Relaxed structures from a DFT study of a Si dangling bond (backed by three Si) near the interface of HfO2 on Si(001)

They can include metastable forms and reference structures, such as a clean host or a free molecule. Learned potentials proposed many of the starting structures, and made any amorphous part.

A reaction's end (ClH3Hf39O90Si104), relaxed in r2SCAN:
237
Lattice="10.8885 0 0 0 10.8885 0 -0.3885 -0.5417 31.6355" pbc="T T T"
O 6.588 9.674 0.014
O 1.403 9.418 0.157
O 1.211 4.182 0.286
Si 7.689 8.444 0.399
Si 0.193 10.504 0.4
Si 5.489 10.826 0.502
Si 2.413 3.092 0.555
Si -0.006 5.225 0.639
Si 2.463 8.285 0.691
Si 5.892 4.99 0.753
Si 7.542 3.239 1.008
Si 1.25 1.347 1.697
Si 9.383 9.504 1.724
Si 4.014 4.12 1.924
Si 1.184 6.794 1.942
Si 6.731 6.847 1.898
Si 3.999 9.576 1.882
Si 6.61 1.373 2.005
Si 9.398 4.122 2.068
Si 8.094 -0.008 3.188
Si 2.59 0.056 3.186
Si 10.793 2.638 3.212
Si 5.322 8.173 3.239
Si 10.684 8.179 3.218
Si 5.24 2.714 3.348
Si 2.625 5.477 3.258
Si 8.077 5.558 3.355
Si 1.204 9.558 4.537
Si 9.413 1.338 4.596
Si 1.257 4.057 4.564
Si 6.662 4.12 4.617
Si 3.947 6.841 4.622
Si 6.711 9.536 4.567
Si 3.898 1.349 4.663
Si 9.43 6.865 4.7
Si 5.326 -0.013 5.94
Si 8.038 2.723 5.934
Si 10.797 5.43 5.95
Si 2.557 8.196 5.934
Si 10.751 -0.011 5.961
Si 2.567 2.731 5.996
Si 5.295 5.463 5.981
Si 8.027 8.207 5.994
Si 1.202 1.362 7.323
Si 6.671 1.361 7.31
Si 3.941 4.09 7.345
Si 9.404 4.082 7.289
Si 1.238 6.805 7.326
Si 6.666 6.827 7.321
Si 3.945 9.526 7.292
Si 9.391 9.542 7.352
Si 2.585 -0.001 8.641
Si 8.043 5.45 8.635
Si 8.018 0.006 8.701
Si 5.308 2.713 8.682
Si 10.739 2.726 8.671
Si 2.585 5.447 8.71
Si 5.283 8.163 8.667
Si 10.742 8.153 8.685
Si 3.915 1.345 10.027
Si 9.388 1.379 10.037
Si 6.69 4.104 9.997
Si 9.38 6.778 10.042
Si 1.242 9.524 10.007
Si 6.627 9.516 10.04
Si 1.205 4.069 10.054
Si 3.962 6.801 10.059
Si -0.108 0.011 11.352
Si 5.247 -0.017 11.397
Si 2.564 2.695 11.411
Si 8.04 2.769 11.367
Si 5.328 5.414 11.393
Si 10.741 5.427 11.422
Si 7.965 8.106 11.376
Si 2.584 8.169 11.384
Si 6.599 1.444 12.64
Si 9.374 9.511 12.597
Si 3.958 4.049 12.739
Si 1.261 6.785 12.739
Si 1.212 1.34 12.807
Si 9.384 4.076 12.81
Si 6.643 6.743 12.822
Si 3.901 9.501 12.802
Si 8.001 0.056 13.816
Si 10.702 8.158 13.966
Si 5.286 2.705 14.146
Si 2.661 5.424 14.109
Si 2.557 -0.019 14.201
Si -0.113 2.737 14.182
Si 8.01 5.377 14.22
Si 5.231 8.093 14.152
Si 6.695 9.601 15.154
Si 9.248 1.331 15.309
Si 9.483 6.771 15.418
Si 1.135 9.426 15.433
Si 1.325 4.097 15.526
Si 3.975 1.31 15.572
Si 6.609 4.026 15.62
Si 3.935 6.734 15.651
Si 8.115 8.338 16.43
Si 10.334 10.603 16.546
Si 0.35 5.871 16.724
Si 1.992 7.627 16.666
Si 5.559 -0.018 16.751
Si 7.688 2.29 16.804
Si 2.919 2.961 16.899
Si 5.147 5.201 17.106
O 9.187 9.483 17.189
O 6.643 1.101 17.337
O 6.979 7.642 17.321
O 4.033 4.021 17.573
O 10.588 0.429 18.009
H 8.386 2.832 17.995
O 4.997 9.877 17.951
H 2.158 8.064 18.069
O -0.008 5.414 18.231
O 2.365 2.311 18.295
O 5.738 5.75 18.534
Hf 5.963 7.98 19.027
Hf 9.229 10.213 19.281
O 7.707 8.973 19.395
Hf 0.99 1.382 19.45
O 1.656 10.271 19.516
O 3.891 7.849 19.557
Hf 3.655 9.963 19.679
O 10.569 2.822 19.771
O 8.562 6.135 19.821
O 8.08 0.873 19.86
O 4.326 1.02 19.926
O 5.964 2.994 19.991
Hf 10.097 4.839 19.956
Hf 3.943 3.13 20.2
O 10.107 8.718 20.27
Hf 6.81 4.929 20.421
O 2.471 4.516 20.478
O 8.488 3.756 20.639
O 5.463 9.673 20.596
O 6.506 7.111 20.74
O 10.479 0.356 20.759
Hf 6.243 0.826 20.753
O 4.8 5.025 21.043
O 2.084 1.937 21.063
Hf 3.314 6.572 21.113
Hf 8.378 7.824 21.142
Hf 9.191 1.984 21.359
Hf 0.842 9.549 21.449
O 0.335 5.257 21.524
O 1.502 7.616 21.561
O 2.93 10.041 21.611
O 7.569 9.903 21.872
O 7.278 1.916 22.145
O 4.075 2.824 22.24
Hf 1.639 3.781 22.268
O 4.39 7.632 22.301
O 9.116 6.324 22.387
O -0.243 2.806 22.538
O 6.882 4.926 22.47
O 5.229 0.41 22.625
Hf 3.188 0.837 22.724
Hf 5.666 9.066 22.734
O 10.148 8.71 22.812
O 3.029 5.387 22.921
Hf 0.139 6.738 22.982
O 1.04 -0.293 23.245
Hf 5.018 4.485 23.222
O 7.401 7.956 23.227
O 9.221 0.737 23.323
O 2.018 2.222 23.658
Hf 8.597 9.742 23.678
Hf 6.745 1.474 24.049
O 0.842 5.01 24.033
Hf 7.802 6.001 23.986
Hf 0.185 1.449 24.062
O 1.616 7.681 24.326
O 6.09 3.275 24.418
O 3.261 -0.297 24.462
O 5.681 5.987 24.481
O 6.644 10.341 24.463
O 4.933 8.556 24.722
O 9.906 6.639 24.81
Hf 2.608 5.936 24.929
O 3.65 4.173 25.08
O 8.533 4.415 25.143
Hf 1.609 9.54 25.216
O 5.05 1.344 25.482
O 0.221 2.832 25.514
O 8.025 1.505 25.655
Hf 10.481 4.768 25.736
O 8.852 9.577 25.659
O 0.683 0.367 25.77
O 7.607 6.994 25.842
Hf 4.777 10.265 25.832
Hf 5.629 7.231 26.094
Hf 4.309 2.932 26.442
O 1.38 5.589 26.509
O 3.623 6.767 26.495
Hf 9.376 7.734 26.545
Hf 7.702 3.303 26.723
O 0.316 8.674 26.703
O 3.036 9.406 26.715
O 5.835 4.208 26.867
O 6.185 9.167 27.003
Hf 7.963 -0.131 27.197
Hf 0.405 1.8 27.334
O 2.425 2.675 27.341
O 9.688 3.335 27.305
O 9.872 5.954 27.474
O 9.757 0.458 27.841
O 6.967 1.692 27.804
O 4.416 0.334 27.865
Hf 2.227 6.597 28.09
O 6.022 6.751 28.138
O 8.853 8.853 28.186
O 1.375 0.185 28.512
O 7.767 4.364 28.617
O 4.659 2.946 28.727
Hf -0.137 9.691 28.673
Hf 3.058 9.887 28.66
O 3.592 5.289 28.757
Hf 5.787 4.878 28.852
O 1.609 8.409 28.948
Hf 9.972 4.57 28.986
O 6.932 -0.423 29.06
O 0.435 2.932 29.076
Hf 5.609 1.165 29.219
Hf 2.412 3.592 29.161
O 1.1 5.317 29.156
Hf 6.393 8.509 29.156
O 4.436 8.641 29.361
O 7.505 7.416 30.505
O 10.205 10.208 30.516
Cl 7.739 2.074 30.676
O 2.727 2.415 30.733
O 4.641 0.199 30.784
O 5.474 4.76 30.804
O 9.729 5.061 30.906
H 2.716 7.057 31.17

A reaction's end (ClH4Hf39O90Si104, net moment 1 μB), relaxed in HSE06:
238
Lattice="10.8885 0 0 0 10.8885 0 -0.3885 -0.5417 31.6355" pbc="T T T"
O 6.512 9.625 0.019
O 1.402 9.4 0.226
O 1.19 4.217 0.316
Si 7.649 8.438 0.424
Si 0.19 10.484 0.402
Si 5.379 10.753 0.459
Si 2.39 3.13 0.565
Si 10.874 5.272 0.659
Si 5.791 5.077 0.762
Si 2.435 8.251 0.756
Si 7.384 3.317 0.988
Si 1.218 1.364 1.68
Si 9.348 9.519 1.72
Si 6.54 1.365 1.893
Si 3.957 4.164 1.95
Si 6.692 6.871 1.937
Si 3.949 9.562 1.927
Si 9.318 4.136 2.004
Si 1.144 6.797 2.013
Si 8.039 0.025 3.141
Si 2.546 0.08 3.187
Si 10.733 2.662 3.168
Si 10.636 8.206 3.237
Si 5.222 2.732 3.301
Si 2.585 5.492 3.309
Si 5.291 8.19 3.277
Si 8.046 5.564 3.35
Si 1.166 9.581 4.54
Si 3.874 1.371 4.642
Si 9.363 1.363 4.564
Si 1.197 4.061 4.559
Si 6.632 4.125 4.599
Si 6.683 9.572 4.562
Si 3.916 6.857 4.651
Si 9.389 6.879 4.703
Si 5.293 0.013 5.932
Si 10.703 0.015 5.941
Si 8.002 2.738 5.922
Si 10.758 5.445 5.948
Si 2.518 8.219 5.939
Si 2.531 2.744 5.976
Si 5.268 5.465 5.978
Si 7.992 8.23 5.987
Si 1.167 1.375 7.305
Si 6.64 1.379 7.303
Si 3.903 4.101 7.334
Si 9.368 4.095 7.281
Si 1.204 6.819 7.321
Si 6.635 6.841 7.309
Si 3.914 9.548 7.284
Si 9.358 9.561 7.342
Si 2.55 0.015 8.628
Si 8.012 5.467 8.624
Si 7.985 0.022 8.69
Si 5.274 2.727 8.671
Si 10.709 2.741 8.655
Si 2.553 5.461 8.698
Si 5.251 8.178 8.653
Si 10.71 8.169 8.674
Si 3.884 1.357 10.013
Si 9.361 1.391 10.022
Si 1.176 4.081 10.039
Si 6.658 4.12 9.982
Si 3.933 6.815 10.044
Si 9.352 6.791 10.029
Si 1.213 9.537 9.993
Si 6.598 9.529 10.025
Si -0.136 0.023 11.336
Si 8.013 2.785 11.348
Si 5.219 -0.006 11.382
Si 2.535 2.706 11.392
Si 5.3 5.429 11.377
Si 10.715 5.44 11.406
Si 7.936 8.119 11.358
Si 2.556 8.182 11.368
Si 6.576 1.456 12.619
Si 9.348 9.521 12.578
Si 3.931 4.059 12.716
Si 1.237 6.795 12.721
Si 1.187 1.35 12.789
Si 9.36 4.087 12.793
Si 6.618 6.756 12.803
Si 3.875 9.512 12.787
Si 7.978 0.067 13.795
Si 10.678 8.167 13.945
Si 5.261 2.717 14.119
Si 2.639 5.433 14.084
Si 5.207 8.103 14.133
Si 2.531 -0.01 14.184
Si -0.135 2.747 14.161
Si 7.987 5.393 14.196
Si 6.673 9.612 15.134
Si 9.233 1.335 15.288
Si 9.461 6.784 15.398
Si 1.109 9.431 15.412
Si 3.956 1.321 15.545
Si 1.307 4.109 15.501
Si 6.585 4.039 15.588
Si 3.915 6.735 15.624
Si 8.097 8.355 16.413
Si 10.311 -0.284 16.54
Si 1.972 7.626 16.635
Si 5.54 -0.002 16.73
Si 0.327 5.875 16.701
Si 7.668 2.304 16.761
Si 2.904 2.973 16.874
Si 5.135 5.21 17.088
O 9.162 9.495 17.179
O 6.621 1.124 17.296
O 6.958 7.668 17.302
O 4.022 4.027 17.545
O 4.988 9.909 17.94
O 10.578 0.415 18.005
H 8.361 2.843 17.955
H 2.161 8.058 18.036
O -0.033 5.411 18.203
O 2.345 2.32 18.263
O 5.731 5.754 18.512
Hf 5.978 7.985 19.028
Hf 9.222 10.212 19.292
Hf 0.993 1.38 19.437
O 7.728 8.946 19.395
O 1.673 10.284 19.513
O 3.908 7.881 19.555
Hf 3.677 9.986 19.684
O 10.567 2.815 19.768
O 8.571 6.118 19.84
O 8.073 0.868 19.881
O 4.317 1.05 19.936
Hf 10.107 4.831 19.945
O 5.963 2.992 20.036
Hf 3.93 3.156 20.197
O 10.114 8.727 20.28
Hf 6.829 4.935 20.445
O 2.478 4.547 20.475
O 8.5 3.749 20.64
O 5.494 9.715 20.594
O 6.521 7.106 20.736
O 10.486 0.358 20.755
Hf 6.233 0.891 20.767
O 2.082 1.96 21.044
O 4.811 5.043 21.038
Hf 3.329 6.602 21.116
Hf 8.39 7.827 21.162
Hf 9.206 1.984 21.364
Hf 0.85 9.55 21.45
O 0.335 5.246 21.525
O 1.51 7.617 21.556
O 2.937 10.048 21.605
O 7.632 9.841 21.872
O 7.312 1.909 22.187
O 4.031 2.867 22.224
Hf 1.656 3.787 22.271
O 4.415 7.653 22.304
O 9.131 6.318 22.409
O -0.225 2.793 22.544
O 6.893 4.901 22.492
O 5.238 0.442 22.627
Hf 3.193 0.836 22.718
Hf 5.711 9.08 22.73
O 10.18 8.699 22.821
O 3.027 5.432 22.906
Hf 0.15 6.732 22.983
O 1.075 -0.279 23.239
Hf 4.998 4.518 23.2
O 7.421 7.929 23.243
O 9.238 0.728 23.377
O 2.037 2.223 23.655
Hf 8.623 9.721 23.706
O 0.862 5.014 24.044
Hf 7.837 5.974 24.013
Hf 0.211 1.445 24.065
Hf 6.776 1.46 24.097
O 1.623 7.704 24.322
O 5.911 3.203 24.411
O 6.688 10.329 24.395
O 3.307 -0.293 24.469
O 5.739 5.959 24.506
O 4.99 8.553 24.739
O 9.931 6.607 24.833
Hf 2.603 5.977 24.924
O 3.652 4.234 25.027
O 8.543 4.376 25.215
Hf 1.667 9.546 25.241
O 0.263 2.821 25.527
O 5.15 1.275 25.582
O 7.997 1.488 25.747
O 8.869 9.559 25.692
O 0.744 0.362 25.763
Hf 10.513 4.755 25.769
O 7.655 6.995 25.843
Hf 4.79 10.227 25.876
Hf 5.681 7.218 26.094
Hf 4.42 2.987 26.303
O 1.41 5.622 26.521
O 3.658 6.796 26.467
Hf 9.416 7.711 26.57
O 0.353 8.662 26.719
O 3.065 9.447 26.764
Hf 7.813 3.26 26.874
O 5.939 4.149 26.904
O 6.239 9.165 27.028
Hf 8.033 -0.165 27.288
Hf 0.529 1.783 27.328
O 2.593 2.647 27.295
O 9.794 3.334 27.358
O 9.908 5.927 27.522
O 9.858 0.441 27.822
O 4.499 0.276 27.928
O 7.099 1.662 27.993
Hf 2.318 6.603 28.094
O 6.124 6.709 28.115
O 8.905 8.857 28.199
O 1.454 0.169 28.534
O 7.817 4.315 28.729
O 3.702 5.263 28.656
Hf -0.052 9.671 28.658
O 4.769 2.924 28.842
Hf 3.136 9.873 28.778
Hf 5.854 4.863 28.898
O 0.638 2.937 29.014
O 1.672 8.403 28.973
Hf 2.583 3.572 29.127
Hf 10.117 4.547 29.057
O 6.969 -0.469 29.166
O 1.234 5.303 29.172
Hf 6.411 8.458 29.164
Hf 5.633 1.114 29.25
O 4.443 8.472 29.289
Cl 9.297 2.11 30.401
O 7.491 7.398 30.542
O 10.256 10.129 30.502
O 4.469 0.005 30.68
O 2.764 2.463 30.78
O 5.381 4.907 30.827
O 9.838 5.231 30.911
H 8.128 2.446 30.983
H 2.696 7.019 31.244

A reaction's end (ClH4Hf39O90Si104, net moment 1 μB), relaxed in HSE06:
238
Lattice="10.8885 0 0 0 10.8885 0 -0.3885 -0.5417 31.6355" pbc="T T T"
O 1.409 9.376 0.248
O 1.173 4.177 0.314
Si 7.663 8.444 0.395
Si 0.202 10.468 0.396
Si 5.381 10.742 0.441
Si 2.384 3.102 0.547
Si 7.671 2.966 0.616
Si 10.86 5.233 0.655
Si 5.753 5.154 0.788
Si 2.446 8.225 0.75
Si 1.21 1.349 1.671
Si 9.354 9.513 1.706
Si 6.563 1.347 1.862
Si 3.963 4.117 1.936
Si 6.712 6.907 1.938
Si 3.951 9.552 1.912
Si 9.253 4.149 1.958
Si 1.147 6.767 1.99
Si 8.033 0.003 3.132
Si 10.694 2.661 3.124
Si 2.546 0.068 3.175
Si 10.64 8.183 3.214
Si 5.251 2.701 3.271
Si 2.59 5.467 3.293
Si 8.022 5.549 3.337
Si 5.284 8.194 3.277
Si 9.361 1.348 4.545
Si 1.183 4.04 4.531
Si 1.166 9.563 4.522
Si 3.889 1.36 4.615
Si 6.624 4.107 4.587
Si 3.915 6.838 4.636
Si 6.687 9.559 4.563
Si 9.389 6.856 4.677
Si 5.294 0.003 5.924
Si 10.705 0.002 5.923
Si 2.53 2.725 5.947
Si 8.005 2.725 5.908
Si 10.76 5.43 5.93
Si 2.518 8.204 5.923
Si 5.266 5.449 5.966
Si 7.998 8.208 5.973
Si 1.173 1.36 7.286
Si 6.641 1.37 7.292
Si 3.896 4.086 7.315
Si 9.371 4.081 7.266
Si 1.203 6.806 7.306
Si 6.637 6.824 7.296
Si 3.915 9.534 7.27
Si 9.361 9.548 7.326
Si 2.553 0.003 8.615
Si 10.715 2.728 8.639
Si 8.016 5.454 8.612
Si 5.255 8.165 8.64
Si 7.989 0.01 8.675
Si 5.272 2.719 8.657
Si 2.553 5.45 8.685
Si 10.713 8.16 8.661
Si 3.887 1.347 10.001
Si 9.365 1.381 10.008
Si 1.177 4.071 10.027
Si 6.659 4.11 9.97
Si 3.935 6.805 10.031
Si 9.354 6.782 10.016
Si 1.216 9.528 9.982
Si 6.601 9.519 10.013
Si -0.132 0.015 11.327
Si 8.017 2.776 11.335
Si 7.941 8.112 11.347
Si 5.224 -0.013 11.37
Si 2.539 2.698 11.381
Si 5.304 5.422 11.367
Si 10.718 5.432 11.395
Si 2.561 8.175 11.357
Si 6.582 1.449 12.61
Si 9.352 9.514 12.569
Si 3.935 4.052 12.706
Si 1.24 6.79 12.711
Si 1.191 1.344 12.78
Si 9.363 4.081 12.782
Si 6.623 6.751 12.793
Si 3.88 9.506 12.777
Si 7.984 0.061 13.79
Si 10.684 8.164 13.937
Si 5.267 2.713 14.11
Si 2.643 5.429 14.074
Si 5.214 8.1 14.124
Si 2.537 -0.014 14.175
Si -0.13 2.743 14.152
Si 7.992 5.39 14.188
Si 6.678 9.609 15.132
Si 9.239 1.331 15.281
Si 9.467 6.783 15.392
Si 1.114 9.429 15.405
Si 3.962 1.319 15.538
Si 1.31 4.107 15.493
Si 6.59 4.038 15.58
Si 3.92 6.732 15.612
Si 8.108 8.358 16.412
Si 10.322 -0.28 16.539
Si 1.98 7.625 16.627
Si 5.546 -0.001 16.727
Si 0.333 5.874 16.696
Si 7.675 2.304 16.753
Si 2.909 2.972 16.865
Si 5.138 5.212 17.081
O 9.173 9.497 17.178
O 6.629 1.124 17.289
O 6.973 7.674 17.307
O 4.025 4.029 17.531
H 8.371 2.843 17.945
O 4.996 9.914 17.943
O 10.591 0.421 18.003
H 2.177 8.056 18.028
O 2.345 2.318 18.25
O -0.027 5.418 18.2
O 5.73 5.762 18.505
Hf 5.98 7.998 19.024
Hf 9.233 10.226 19.291
Hf 1.004 1.395 19.441
O 7.729 8.969 19.397
O 1.68 10.298 19.523
O 3.913 7.893 19.562
Hf 3.685 10.001 19.693
O 10.581 2.834 19.772
O 8.584 6.138 19.843
O 8.088 0.885 19.876
O 4.336 1.062 19.938
Hf 10.12 4.851 19.95
O 5.978 3.009 20.036
Hf 3.95 3.168 20.218
O 10.117 8.745 20.293
Hf 6.837 4.948 20.444
O 2.492 4.56 20.484
O 8.514 3.768 20.641
O 5.498 9.724 20.602
O 6.525 7.115 20.724
O 10.496 0.375 20.757
Hf 6.252 0.887 20.771
O 2.097 1.978 21.047
O 4.823 5.055 21.049
Hf 3.346 6.615 21.129
Hf 8.387 7.843 21.158
Hf 9.218 2.002 21.366
O 0.348 5.272 21.53
Hf 0.861 9.574 21.46
O 1.525 7.641 21.566
O 2.949 10.071 21.615
O 7.624 9.885 21.879
O 7.322 1.924 22.181
O 4.053 2.877 22.241
Hf 1.663 3.809 22.275
O 4.427 7.672 22.313
O 9.145 6.352 22.409
O -0.217 2.816 22.546
O 6.907 4.934 22.489
O 5.247 0.46 22.634
Hf 3.199 0.86 22.73
Hf 5.707 9.109 22.75
O 10.196 8.734 22.836
O 3.046 5.436 22.925
Hf 0.166 6.763 22.989
O 1.091 -0.249 23.247
Hf 5.023 4.528 23.221
O 7.425 7.959 23.233
O 9.25 0.753 23.376
O 2.042 2.252 23.662
Hf 8.628 9.752 23.702
O 0.874 5.04 24.049
Hf 7.846 6.004 24.008
Hf 0.218 1.472 24.076
Hf 6.778 1.485 24.09
O 1.645 7.723 24.335
O 5.988 3.246 24.407
O 6.688 10.352 24.418
O 3.318 -0.264 24.478
O 5.743 5.992 24.503
O 9.941 6.641 24.828
O 4.984 8.584 24.75
Hf 2.622 5.986 24.94
O 3.68 4.243 25.081
O 8.559 4.414 25.207
Hf 1.679 9.574 25.248
O 0.258 2.848 25.534
O 5.133 1.328 25.583
O 8.005 1.513 25.742
O 8.878 9.6 25.689
O 0.74 0.389 25.779
Hf 10.526 4.791 25.763
O 7.66 7.031 25.834
Hf 4.796 10.267 25.892
Hf 5.686 7.246 26.096
Hf 4.399 2.992 26.397
O 1.422 5.65 26.535
O 3.669 6.819 26.484
Hf 9.418 7.754 26.555
O 0.364 8.687 26.714
Hf 7.812 3.284 26.841
O 3.072 9.49 26.773
O 5.951 4.184 26.904
O 6.236 9.176 27.034
Hf 8.035 -0.141 27.293
O 2.526 2.693 27.328
O 9.787 3.376 27.35
Hf 0.499 1.816 27.351
O 9.906 5.974 27.503
O 4.514 0.323 27.943
O 9.842 0.484 27.852
O 7.108 1.692 27.987
Hf 2.343 6.651 28.109
O 6.13 6.714 28.118
O 8.913 8.89 28.187
O 1.457 0.208 28.532
Hf -0.032 9.694 28.638
O 7.833 4.316 28.74
O 3.693 5.292 28.708
O 4.738 2.951 28.757
Hf 3.155 9.933 28.797
Hf 5.866 4.87 28.891
Hf 10.099 4.608 29.022
O 1.685 8.445 28.976
O 0.551 2.969 29.072
Hf 2.521 3.615 29.145
O 6.949 -0.455 29.15
O 1.215 5.35 29.167
Hf 6.393 8.474 29.161
Hf 5.681 1.169 29.281
O 4.423 8.47 29.258
O 7.502 7.393 30.518
O 10.3 10.089 30.487
O 4.459 -0.005 30.664
O 2.76 2.465 30.759
O 5.408 4.882 30.848
O 9.799 5.157 30.907
Cl 8.782 1.585 31.013
H 6.324 2.576 31.029
H 2.708 7.004 31.231
O 6.116 9.065 31.609

A reaction's end (ClH3Hf39O90Si104), relaxed in HSE06:
237
Lattice="10.8885 0 0 0 10.8885 0 -0.3885 -0.5417 31.6355" pbc="T T T"
O 6.585 9.685 0.076
O 1.408 9.422 0.187
O 1.208 4.18 0.327
Si 7.681 8.457 0.425
Si 0.199 10.507 0.411
Si 5.494 10.842 0.538
Si 2.412 3.096 0.581
Si -0.002 5.23 0.656
Si 2.465 8.295 0.726
Si 5.891 4.994 0.771
Si 7.533 3.248 1.045
Si 1.248 1.35 1.716
Si 9.385 9.512 1.738
Si 4.014 4.125 1.944
Si 6.727 6.853 1.915
Si 3.997 9.59 1.91
Si 6.608 1.382 2.044
Si 1.183 6.799 1.964
Si 9.397 4.134 2.085
Si 8.098 -0.003 3.207
Si 2.584 0.064 3.208
Si 10.789 2.644 3.224
Si 10.68 8.185 3.233
Si 2.624 5.482 3.275
Si 5.319 8.179 3.256
Si 5.234 2.723 3.372
Si 8.072 5.566 3.369
Si 9.412 1.344 4.611
Si 1.254 4.061 4.574
Si 6.659 4.127 4.629
Si 3.944 6.846 4.636
Si 6.71 9.54 4.578
Si 1.199 9.562 4.55
Si 3.892 1.356 4.682
Si 9.425 6.872 4.712
Si 5.322 -0.01 5.947
Si 8.033 2.727 5.941
Si 2.551 8.199 5.942
Si 10.748 -0.007 5.971
Si 2.56 2.737 6.007
Si 10.793 5.434 5.955
Si 5.291 5.468 5.99
Si 8.023 8.212 6.004
Si 1.197 1.365 7.329
Si 6.667 1.364 7.314
Si 9.4 4.085 7.292
Si 1.233 6.807 7.33
Si 6.662 6.831 7.327
Si 3.941 9.529 7.295
Si 3.937 4.095 7.351
Si 9.386 9.546 7.358
Si 2.58 0.001 8.641
Si 8.038 5.452 8.634
Si 8.011 0.009 8.701
Si 5.303 2.714 8.682
Si 10.732 2.728 8.671
Si 2.579 5.45 8.71
Si 5.277 8.166 8.668
Si 10.737 8.154 8.685
Si 3.91 1.345 10.023
Si 9.382 1.381 10.034
Si 1.199 4.07 10.049
Si 6.684 4.106 9.992
Si 9.375 6.779 10.038
Si 1.237 9.526 10.002
Si 6.62 9.519 10.036
Si 3.956 6.804 10.056
Si -0.115 0.011 11.344
Si 5.241 -0.017 11.391
Si 2.556 2.693 11.4
Si 8.033 2.771 11.359
Si 5.321 5.415 11.384
Si 10.735 5.427 11.414
Si 7.957 8.106 11.365
Si 2.577 8.17 11.376
Si 6.593 1.446 12.627
Si 9.366 9.51 12.583
Si 3.949 4.047 12.722
Si 1.254 6.785 12.727
Si 1.205 1.339 12.794
Si 9.378 4.076 12.8
Si 6.637 6.744 12.808
Si 3.894 9.501 12.792
Si 7.992 0.054 13.799
Si 10.693 8.156 13.947
Si 5.276 2.705 14.125
Si 2.653 5.421 14.088
Si 5.223 8.09 14.135
Si 2.547 -0.021 14.186
Si -0.12 2.735 14.165
Si 8.002 5.379 14.202
Si 6.684 9.601 15.137
Si 9.243 1.326 15.289
Si 9.474 6.774 15.398
Si 1.124 9.421 15.412
Si 3.967 1.311 15.548
Si 1.317 4.098 15.504
Si 6.598 4.028 15.594
Si 3.927 6.726 15.624
Si 8.108 8.343 16.413
Si 10.325 10.597 16.533
Si 1.984 7.617 16.634
Si 5.547 -0.015 16.73
Si 0.338 5.867 16.7
Si 7.677 2.29 16.766
Si 2.912 2.961 16.873
Si 5.139 5.199 17.084
O 9.177 9.484 17.175
O 6.632 1.107 17.298
O 6.972 7.658 17.308
O 4.025 4.019 17.539
O 4.988 9.895 17.939
O 10.586 0.415 17.995
H 8.372 2.826 17.96
H 2.167 8.05 18.035
O -0.028 5.41 18.203
O 2.351 2.306 18.261
O 5.73 5.749 18.508
Hf 5.964 7.982 19.017
Hf 9.226 10.209 19.274
Hf 0.992 1.38 19.433
O 7.712 8.962 19.394
O 1.66 10.276 19.509
O 3.892 7.862 19.55
Hf 3.661 9.972 19.679
O 10.569 2.818 19.762
O 8.568 6.127 19.831
O 8.078 0.862 19.861
O 4.324 1.029 19.936
Hf 10.101 4.833 19.939
O 5.96 2.991 20.011
Hf 3.941 3.138 20.21
O 10.101 8.724 20.275
Hf 6.813 4.928 20.425
O 2.474 4.528 20.479
O 8.493 3.752 20.623
O 5.47 9.684 20.589
O 10.483 0.357 20.742
O 6.508 7.101 20.718
Hf 6.241 0.836 20.757
O 2.085 1.951 21.044
O 4.802 5.027 21.04
Hf 3.319 6.58 21.113
Hf 8.373 7.819 21.139
Hf 9.196 1.982 21.348
Hf 0.839 9.55 21.443
O 0.328 5.254 21.517
O 1.501 7.618 21.557
O 2.924 10.048 21.603
O 7.57 9.891 21.876
O 7.294 1.904 22.151
O 4.057 2.838 22.239
Hf 1.636 3.785 22.263
O 4.397 7.64 22.294
O 9.118 6.332 22.396
O -0.242 2.8 22.53
O 6.883 4.93 22.469
O 5.227 0.421 22.622
Hf 3.182 0.841 22.714
Hf 5.67 9.074 22.735
O 10.156 8.712 22.815
O 3.03 5.398 22.918
Hf 0.138 6.739 22.978
O 1.051 -0.289 23.24
Hf 5.015 4.494 23.217
O 7.4 7.951 23.221
O 9.233 0.726 23.328
O 2.013 2.223 23.645
Hf 8.596 9.737 23.677
O 0.845 5.014 24.03
Hf 7.807 5.998 23.991
Hf 0.187 1.45 24.056
Hf 6.742 1.473 24.053
O 1.613 7.681 24.325
O 6.058 3.262 24.398
O 6.641 10.338 24.445
O 3.273 -0.292 24.456
O 5.697 5.98 24.485
O 4.943 8.551 24.725
O 9.907 6.628 24.812
Hf 2.603 5.939 24.925
O 3.655 4.185 25.078
O 8.532 4.409 25.161
Hf 1.616 9.546 25.205
O 5.066 1.338 25.512
O 0.22 2.827 25.513
O 8.01 1.499 25.668
Hf 10.483 4.765 25.738
O 8.842 9.571 25.66
O 0.698 0.373 25.762
O 7.614 6.997 25.84
Hf 4.782 10.258 25.832
Hf 5.637 7.225 26.094
Hf 4.319 2.94 26.434
O 1.384 5.588 26.508
O 3.625 6.765 26.491
Hf 9.387 7.734 26.54
O 0.314 8.688 26.693
O 3.042 9.41 26.702
Hf 7.726 3.289 26.754
O 5.858 4.181 26.88
O 6.183 9.152 27.006
Hf 7.982 -0.14 27.215
Hf 0.425 1.796 27.33
O 2.442 2.668 27.344
O 9.713 3.341 27.312
O 9.884 5.953 27.479
O 9.779 0.452 27.84
O 7.01 1.679 27.845
O 4.435 0.308 27.883
Hf 2.243 6.577 28.086
O 6.025 6.732 28.141
O 8.873 8.854 28.182
O 1.39 0.173 28.509
O 7.783 4.352 28.634
Hf 3.063 9.873 28.645
O 4.674 2.927 28.733
O 3.608 5.265 28.748
Hf -0.124 9.686 28.674
Hf 5.796 4.857 28.866
O 1.619 8.391 28.93
Hf 9.998 4.57 28.993
O 6.94 -0.446 29.065
O 0.454 2.926 29.072
Hf 5.629 1.145 29.231
Hf 2.428 3.576 29.169
O 1.124 5.301 29.158
Hf 6.384 8.493 29.152
O 4.436 8.636 29.371
O 7.483 7.436 30.53
O 10.231 10.202 30.523
Cl 7.724 2.068 30.722
O 4.674 0.212 30.816
O 2.722 2.425 30.761
O 5.477 4.746 30.819
O 9.756 5.061 30.913
H 2.722 7.068 31.208
